Relaxed structures from a DFT study of SiClI2 adsorbed on Si-terminated hexagonal MoSi2(10-11)

They can include metastable forms and reference structures, such as a clean host or a free molecule. Learned potentials proposed many of the starting structures, and made any amorphous part.

A slab (ClI2Mo18Si43), relaxed in rev-vdW-DF2 with the first 27 atoms held:
64
Lattice="10.3614 0 0 -1.1248 10.3002 0 0 0 22.5" pbc="T T F"
Si 4.466 0.665 6
Si 9.451 2.389 6.018
Si 7.545 4.098 6
Si 2.169 5.822 6.018
Si 0.262 7.532 6
Si 5.248 9.255 6.018
Si 1.502 1.751 6.596
Si 4.58 5.184 6.596
Si 7.659 8.617 6.596
Si 7.383 1.099 7.139
Mo 5.476 2.832 7.148
Si 0.1 4.532 7.139
Mo 8.555 6.265 7.148
Si 3.179 7.965 7.139
Mo 1.273 9.699 7.148
Mo 9.818 0.487 7.717
Mo 2.536 3.92 7.717
Mo 5.614 7.354 7.717
Si 3.408 1.566 8.296
Mo 8.417 3.292 8.287
Si 6.487 4.999 8.296
Mo 1.134 6.726 8.287
Si -0.796 8.433 8.296
Mo 4.213 10.159 8.287
Si 0.491 2.657 8.839
Si 3.57 6.09 8.839
Si 6.649 9.524 8.839
Si 1.4 0.37 9.358
Si 6.342 2.113 9.421
Si 4.459 3.797 9.398
Si 9.442 5.534 9.42
Si 7.546 7.231 9.364
Si 2.172 8.97 9.417
Si 8.733 1.473 10.012
Si 1.486 4.903 10.083
Si 4.573 8.336 10.069
Mo 2.359 2.532 10.542
Mo 5.422 5.986 10.474
Mo 8.511 9.426 10.478
Si 7.348 4.269 10.59
Si 0.067 7.683 10.558
Si 4.265 0.839 10.695
Mo 6.731 0.193 11.109
Mo 9.776 3.638 11.135
Mo 2.499 7.049 11.178
Mo 5.346 3.078 11.648
Mo 8.331 6.5 11.602
Mo 1.003 9.87 11.586
Si 0.151 1.255 11.748
Si 3.398 4.687 11.83
Si 6.443 8.144 11.841
Si 7.744 2.361 12.193
Si 0.351 5.888 12.246
Si 3.444 9.218 12.27
Si 1.393 3.594 12.816
Si 6.337 5.234 12.819
Si 4.544 6.854 12.835
Si 9.347 8.582 12.827
Si 7.598 10.292 12.846
Si 2.218 1.453 13.075
I 4.674 2.255 14.362
Si 3.707 9.88 14.526
Cl 2.133 9.416 15.805
I 5.762 9.511 15.868

A slab (ClI2Mo18Si43), relaxed in rev-vdW-DF2 with the first 27 atoms held:
64
Lattice="10.3614 0 0 -1.1248 10.3002 0 0 0 22.5" pbc="T T F"
Si 4.466 0.665 6
Si 9.451 2.389 6.018
Si 7.545 4.098 6
Si 2.169 5.822 6.018
Si 0.262 7.532 6
Si 5.248 9.255 6.018
Si 1.502 1.751 6.596
Si 4.58 5.184 6.596
Si 7.659 8.617 6.596
Si 7.383 1.099 7.139
Mo 5.476 2.832 7.148
Si 0.1 4.532 7.139
Mo 8.555 6.265 7.148
Si 3.179 7.965 7.139
Mo 1.273 9.699 7.148
Mo 9.818 0.487 7.717
Mo 2.536 3.92 7.717
Mo 5.614 7.354 7.717
Si 3.408 1.566 8.296
Mo 8.417 3.292 8.287
Si 6.487 4.999 8.296
Mo 1.134 6.726 8.287
Si -0.796 8.433 8.296
Mo 4.213 10.159 8.287
Si 0.491 2.657 8.839
Si 3.57 6.09 8.839
Si 6.649 9.524 8.839
Si 1.389 0.366 9.363
Si 6.357 2.096 9.425
Si 4.458 3.81 9.359
Si 9.435 5.545 9.414
Si 7.54 7.235 9.37
Si 2.169 8.973 9.428
Si 8.757 1.476 10.049
Si 1.485 4.908 10.075
Si 4.57 8.349 10.085
Mo 2.352 2.539 10.521
Mo 5.419 5.99 10.465
Mo 8.499 9.418 10.469
Si 7.341 4.252 10.629
Si 0.06 7.684 10.564
Si 4.254 0.852 10.688
Mo 6.733 0.199 11.134
Mo 9.78 3.647 11.096
Mo 2.499 7.056 11.2
Mo 5.302 3.091 11.62
Mo 8.332 6.488 11.604
Mo 0.992 9.886 11.587
Si 0.209 1.298 11.835
Si 3.374 4.687 11.841
Si 6.46 8.146 11.844
Si 0.361 5.854 12.239
Si 3.391 9.25 12.283
Si 7.67 2.413 12.379
Si 1.348 3.531 12.789
Si 6.307 5.209 12.829
Si 4.574 6.868 12.814
Si 9.351 8.57 12.819
Si 7.64 10.29 12.807
Si 2.48 1.498 13.083
Si 4.579 2.306 13.873
Cl 8.119 2.806 14.444
I 4.118 10.178 14.828
I 4.39 3.54 16.02

A slab (ClI2Mo18Si43), relaxed in rev-vdW-DF2 with the first 27 atoms held:
64
Lattice="10.3614 0 0 -1.1248 10.3002 0 0 0 22.5" pbc="T T F"
Si 4.466 0.665 6
Si 9.451 2.389 6.018
Si 7.545 4.098 6
Si 2.169 5.822 6.018
Si 0.262 7.532 6
Si 5.248 9.255 6.018
Si 1.502 1.751 6.596
Si 4.58 5.184 6.596
Si 7.659 8.617 6.596
Si 7.383 1.099 7.139
Mo 5.476 2.832 7.148
Si 0.1 4.532 7.139
Mo 8.555 6.265 7.148
Si 3.179 7.965 7.139
Mo 1.273 9.699 7.148
Mo 9.818 0.487 7.717
Mo 2.536 3.92 7.717
Mo 5.614 7.354 7.717
Si 3.408 1.566 8.296
Mo 8.417 3.292 8.287
Si 6.487 4.999 8.296
Mo 1.134 6.726 8.287
Si -0.796 8.433 8.296
Mo 4.213 10.159 8.287
Si 0.491 2.657 8.839
Si 3.57 6.09 8.839
Si 6.649 9.524 8.839
Si 1.388 0.367 9.376
Si 6.363 2.105 9.435
Si 4.468 3.805 9.373
Si 9.442 5.544 9.435
Si 7.548 7.241 9.369
Si 2.154 8.974 9.427
Si 8.765 1.484 10.086
Si 1.483 4.913 10.089
Si 4.561 8.35 10.083
Mo 2.341 2.552 10.468
Mo 5.417 5.992 10.473
Mo 8.501 9.428 10.463
Si 4.274 0.845 10.599
Si 7.345 4.283 10.589
Si 0.067 7.677 10.631
Mo 6.707 0.193 11.189
Mo 9.779 3.628 11.165
Mo 2.514 7.069 11.159
Mo 5.249 3.063 11.622
Mo 8.331 6.497 11.599
Mo 1.052 9.915 11.62
Si 0.313 1.277 11.838
Si 3.378 4.719 11.828
Si 6.477 8.147 11.812
Si 7.658 2.435 12.235
Si 3.46 9.27 12.229
Si 0.372 5.818 12.396
Si 8.776 0.021 12.825
Si 3.216 1.738 12.834
Si 1.469 3.419 12.799
Si 6.325 5.182 12.84
Si 4.563 6.874 12.82
Si 9.349 8.6 12.806
Si 0.579 5.849 14.799
I 9.479 4.031 15.681
Cl -0.111 7.602 15.702
I 2.855 5.545 15.762

A slab (ClI2Mo18Si43), relaxed in rev-vdW-DF2 with the first 27 atoms held:
64
Lattice="10.3614 0 0 -1.1248 10.3002 0 0 0 22.5" pbc="T T F"
Si 4.466 0.665 6
Si 9.451 2.389 6.018
Si 7.545 4.098 6
Si 2.169 5.822 6.018
Si 0.262 7.532 6
Si 5.248 9.255 6.018
Si 1.502 1.751 6.596
Si 4.58 5.184 6.596
Si 7.659 8.617 6.596
Si 7.383 1.099 7.139
Mo 5.476 2.832 7.148
Si 0.1 4.532 7.139
Mo 8.555 6.265 7.148
Si 3.179 7.965 7.139
Mo 1.273 9.699 7.148
Mo 9.818 0.487 7.717
Mo 2.536 3.92 7.717
Mo 5.614 7.354 7.717
Si 3.408 1.566 8.296
Mo 8.417 3.292 8.287
Si 6.487 4.999 8.296
Mo 1.134 6.726 8.287
Si -0.796 8.433 8.296
Mo 4.213 10.159 8.287
Si 0.491 2.657 8.839
Si 3.57 6.09 8.839
Si 6.649 9.524 8.839
Si 1.399 0.37 9.358
Si 6.342 2.113 9.42
Si 4.459 3.798 9.397
Si 9.442 5.534 9.42
Si 7.545 7.231 9.364
Si 2.172 8.97 9.416
Si 8.732 1.473 10.011
Si 1.487 4.903 10.083
Si 4.573 8.337 10.071
Mo 2.358 2.531 10.543
Mo 5.422 5.987 10.475
Mo 8.509 9.426 10.479
Si 7.348 4.268 10.588
Si 0.067 7.681 10.556
Si 4.264 0.839 10.695
Mo 6.731 0.194 11.109
Mo 9.777 3.638 11.135
Mo 2.5 7.048 11.178
Mo 5.346 3.078 11.647
Mo 8.332 6.499 11.601
Mo 1.002 9.87 11.585
Si 0.152 1.255 11.747
Si 3.397 4.685 11.83
Si 6.445 8.144 11.843
Si 7.744 2.361 12.191
Si 0.352 5.887 12.247
Si 3.44 9.218 12.269
Si 1.394 3.589 12.816
Si 6.338 5.233 12.818
Si 4.544 6.853 12.836
Si 9.349 8.576 12.823
Si 7.603 10.292 12.846
Si 2.212 1.443 13.085
I 4.678 2.252 14.359
Si 3.734 9.88 14.515
Cl 5.52 9.617 15.545
I 1.932 9.237 16.093

A slab (ClI2Mo18Si43), relaxed in rev-vdW-DF2 with the first 27 atoms held:
64
Lattice="10.3614 0 0 -1.1248 10.3002 0 0 0 22.5" pbc="T T F"
Si 4.466 0.665 6
Si 9.451 2.389 6.018
Si 7.545 4.098 6
Si 2.169 5.822 6.018
Si 0.262 7.532 6
Si 5.248 9.255 6.018
Si 1.502 1.751 6.596
Si 4.58 5.184 6.596
Si 7.659 8.617 6.596
Si 7.383 1.099 7.139
Mo 5.476 2.832 7.148
Si 0.1 4.532 7.139
Mo 8.555 6.265 7.148
Si 3.179 7.965 7.139
Mo 1.273 9.699 7.148
Mo 9.818 0.487 7.717
Mo 2.536 3.92 7.717
Mo 5.614 7.354 7.717
Si 3.408 1.566 8.296
Mo 8.417 3.292 8.287
Si 6.487 4.999 8.296
Mo 1.134 6.726 8.287
Si -0.796 8.433 8.296
Mo 4.213 10.159 8.287
Si 0.491 2.657 8.839
Si 3.57 6.09 8.839
Si 6.649 9.524 8.839
Si 1.39 0.371 9.373
Si 6.363 2.111 9.435
Si 4.47 3.808 9.369
Si 9.437 5.541 9.427
Si 7.545 7.234 9.377
Si 2.159 8.971 9.435
Si 8.765 1.48 10.089
Si 1.482 4.916 10.083
Si 4.562 8.351 10.086
Mo 2.339 2.559 10.473
Mo 5.422 5.995 10.463
Mo 8.498 9.419 10.468
Si 4.266 0.85 10.59
Si 7.35 4.243 10.63
Si 0.07 7.711 10.599
Mo 6.701 0.195 11.166
Mo 9.796 3.635 11.159
Mo 2.504 7.06 11.189
Mo 5.253 3.064 11.599
Mo 8.335 6.481 11.62
Mo 1.046 9.93 11.622
Si 0.299 1.286 11.828
Si 3.399 4.714 11.811
Si 6.471 8.143 11.839
Si 0.382 5.836 12.23
Si 3.454 9.302 12.235
Si 7.653 2.385 12.395
Si 3.247 1.748 12.84
Si 1.484 3.44 12.82
Si 6.272 5.167 12.805
Si 4.573 6.888 12.825
Si 9.374 8.604 12.834
Si 7.628 10.285 12.799
Si 7.864 2.419 14.798
I 6.385 0.617 15.685
Cl 7.2 4.185 15.697
I -0.223 2.095 15.76
